Relaxed surfaces of GeS2 (Fdd2)

Miller indices refer to the conventional cell with roughly a = 11.8 Å, b = 23.6 Å, c = 7.4 Å. A slab's termination, or an adsorbate's site, needn't be the most stable one. Unless it was free, the lattice is the bulk crystal's, which may come from another functional.

A (111) slab (12 Ge and 24 S atoms), relaxed in r2SCAN with the first 12 atoms held:
36
Lattice="6.8731 0 0 -1.9578 11.7634 0 0 0 25.3419" pbc="T T F"
S 2.578 5.386 9.985
S 2.213 1.7 10.445
Ge 4.383 2.205 10.556
S 5.593 0.372 10.948
Ge 3.086 5.002 12.122
S 4.639 3.426 12.407
S 1.099 4.413 12.935
S 3.861 6.875 13.03
S -1.011 10.106 13.623
S 2.426 10.261 13.666
S 2.382 1.581 14.798
Ge 0.723 9.553 14.912
S 4.584 6.426 7.162
S -0.668 7.692 7.236
S 1.981 11.707 7.647
S -1.454 11.733 7.679
S 5.303 3.255 8.809
Ge 3.689 11.148 8.964
Ge 0.271 11.687 9.087
Ge 4.66 5.353 9.158
Ge -1.098 8.431 9.312
S 3.636 9.002 9.521
S 0.325 9.816 10.315
S -0.856 6.528 10.476
Ge 1.558 3.619 14.946
Ge 2.886 6.881 15.053
Ge 4.163 10.124 15.075
S 0.71 7.342 15.171
S 3.154 4.85 16.023
S -0.242 3.79 16.151
S 4.059 8.276 16.345
S 6.15 0.141 16.412
Ge 1.462 0.62 16.585
S 0.639 10.475 16.939
Ge 1.14 4.042 18.023
S 1.831 1.876 18.37

A (110) slab (18 Ge and 36 S atoms), relaxed in r2SCAN with the first 22 atoms held:
54
Lattice="7.3365 0 0 0 12.7491 0 0 0 29.7692" pbc="T T F"
S 3.341 11.263 11.739
Ge 1.773 4.294 12.123
Ge 5.442 11.105 12.473
S 7.01 4.136 12.857
S 6.178 0.383 13.004
S 0.675 7.677 13.475
S 3.186 5.15 13.623
S 5.175 9.795 14.253
S 1.352 11.01 14.628
Ge 7.276 9.292 14.81
Ge 7.314 0 14.885
Ge 1.812 6.375 14.885
Ge 7.276 3.457 14.96
S 1.352 1.739 15.142
S 5.175 2.954 15.517
S 3.186 7.599 16.146
S 0.675 5.072 16.294
S 6.178 12.366 16.765
S 7.01 8.613 16.912
Ge 5.442 1.644 17.296
Ge 1.773 8.455 17.646
S 3.341 1.486 18.03
Ge 5.461 6.049 7.314
S 3.253 6.779 7.591
S 2.334 2.009 8.153
S 4.234 10.347 8.318
S 6.647 7.681 8.415
S 1.772 0.226 9.016
S 5.254 0.933 9.674
S 4.936 4.49 9.676
Ge 3.37 6.182 9.68
Ge 5.36 8.965 9.679
Ge 3.738 12.036 9.669
Ge 3.737 2.578 9.81
S 1.368 5.453 10.281
S 6.782 10.188 10.929
S 4.1 7.74 11.073
S 2.781 2.334 11.799
S 2.781 10.415 17.97
S 4.1 5.009 18.697
S 6.782 2.561 18.841
S 1.368 7.296 19.489
Ge 3.737 10.171 19.96
Ge 3.738 0.713 20.1
Ge 5.36 3.784 20.09
Ge 3.37 6.567 20.09
S 4.936 8.259 20.093
S 5.254 11.816 20.095
S 1.772 12.523 20.753
S 6.647 5.068 21.355
S 4.234 2.402 21.451
S 2.334 10.74 21.616
S 3.253 5.971 22.179
Ge 5.461 6.7 22.455

A (101) slab (24 Ge and 48 S atoms), relaxed in r2SCAN with the first 26 atoms held:
72
Lattice="6.8731 0 0 0 22.6941 0 0 0 26.897" pbc="T T F"
S 1.099 8.43 10.889
S 4.536 19.938 10.889
Ge 0.723 13.91 11.441
Ge 4.16 14.458 11.441
Ge 2.904 11.347 12.279
S 0.734 11.864 12.305
S 4.171 16.504 12.305
Ge 6.34 17.021 12.279
Ge 1.607 8.236 13.052
S 4.115 13.012 13.141
S 0.678 15.355 13.141
Ge 5.044 20.131 13.052
S 0.947 2.756 13.154
S 4.383 2.917 13.154
S 2.382 6.19 13.434
S 5.818 22.177 13.434
S 3.16 9.682 13.743
S 6.597 18.686 13.743
S 6.494 8.591 13.991
S 3.057 19.777 13.991
Ge 2.681 2.563 14.543
Ge 6.117 3.111 14.543
Ge 4.862 0 15.381
S 2.692 0.517 15.407
S 6.128 5.157 15.407
Ge 1.425 5.674 15.381
S 0.717 2.757 7.106
S 4.153 2.917 7.106
S 4.71 6.943 7.632
S 1.273 21.425 7.632
S 3.049 8.126 7.909
S 6.485 20.241 7.909
Ge 5.859 2.655 8.512
Ge 2.423 3.019 8.512
Ge 4.391 5.712 9.477
Ge 0.954 22.656 9.477
S 5.749 0.741 9.629
S 2.312 4.933 9.629
S 5.87 14.108 10.047
S 2.433 14.259 10.047
S 2.516 1.42 10.068
S 5.952 4.253 10.068
Ge 3.171 8.697 10.099
Ge 6.607 19.67 10.099
S 3.815 10.807 10.305
S 0.379 17.561 10.305
S 4.558 7.26 11.079
S 1.122 21.108 11.079
Ge 0.155 8.925 16.119
Ge 3.592 19.442 16.119
S 6.04 1.682 16.26
S 2.604 3.991 16.26
S 1.035 10.923 16.437
S 3.212 14.056 16.431
S 6.649 14.311 16.431
S 4.472 17.445 16.437
S 1.732 7.391 16.819
S 5.169 20.976 16.819
S 5.269 8.436 17.293
S 1.833 19.932 17.293
Ge 4.954 13.889 17.823
Ge 1.518 14.478 17.823
Ge 0.294 11.299 18.53
Ge 3.73 17.069 18.53
S 4.996 11.824 18.655
S 1.559 16.544 18.655
Ge 6.718 7.605 18.94
Ge 3.282 20.762 18.94
S 1.462 12.973 19.463
S 4.898 15.395 19.463
S 0.729 9.543 19.805
S 4.166 18.825 19.805

A (011) slab (18 Ge and 36 S atoms), relaxed in r2SCAN with the first 26 atoms held:
54
Lattice="11.6247 0 0 0 11.9252 0 0 0 25.6333" pbc="T T F"
S 3.69 0.467 10.44
S 5.028 6.429 10.44
S 9.283 1.705 10.678
S 11.061 7.668 10.678
Ge 1.509 0.722 10.803
Ge 7.209 6.684 10.803
S 8.154 4.874 11.702
S 0.564 10.837 11.702
S 1.058 2.442 12.132
S 7.661 8.405 12.132
S 6.596 0.055 12.235
S 2.122 6.018 12.235
Ge 4.303 5.599 12.379
Ge 4.415 11.562 12.379
S 4.755 3.426 12.45
S 3.964 9.388 12.45
Ge 2.906 2.584 13.373
Ge 5.812 8.547 13.373
S 10.841 5.301 13.931
S 9.503 11.263 13.931
S 3.47 0.577 14.168
S 5.248 6.54 14.168
Ge 1.397 5.556 14.293
Ge 7.322 11.519 14.293
S 2.342 3.746 15.193
S 6.377 9.709 15.193
S 9.241 2.041 7.189
S 11.103 8.003 7.189
S 7.706 3.074 8.078
S 1.012 9.037 8.078
S 0.745 1.075 8.723
S 7.973 7.038 8.723
Ge 10.141 0.808 8.889
Ge 10.202 6.771 8.889
S 10.814 4.64 9.061
S 9.529 10.602 9.061
Ge 8.924 3.764 9.879
Ge 11.419 9.727 9.879
Ge 10.125 4.277 15.748
Ge 10.218 10.24 15.748
S 6.982 1.235 15.765
S 10.677 2.13 15.763
S 1.737 7.198 15.765
S 9.666 8.093 15.763
S 8.006 4.716 15.935
S 0.713 10.679 15.935
Ge 8.907 1.396 16.918
Ge 11.436 7.359 16.918
S 10.989 5.223 17.645
S 9.354 11.186 17.645
Ge 8.387 4.837 18.253
Ge 0.332 10.8 18.253
S 8.589 2.554 18.751
S 0.129 8.516 18.751
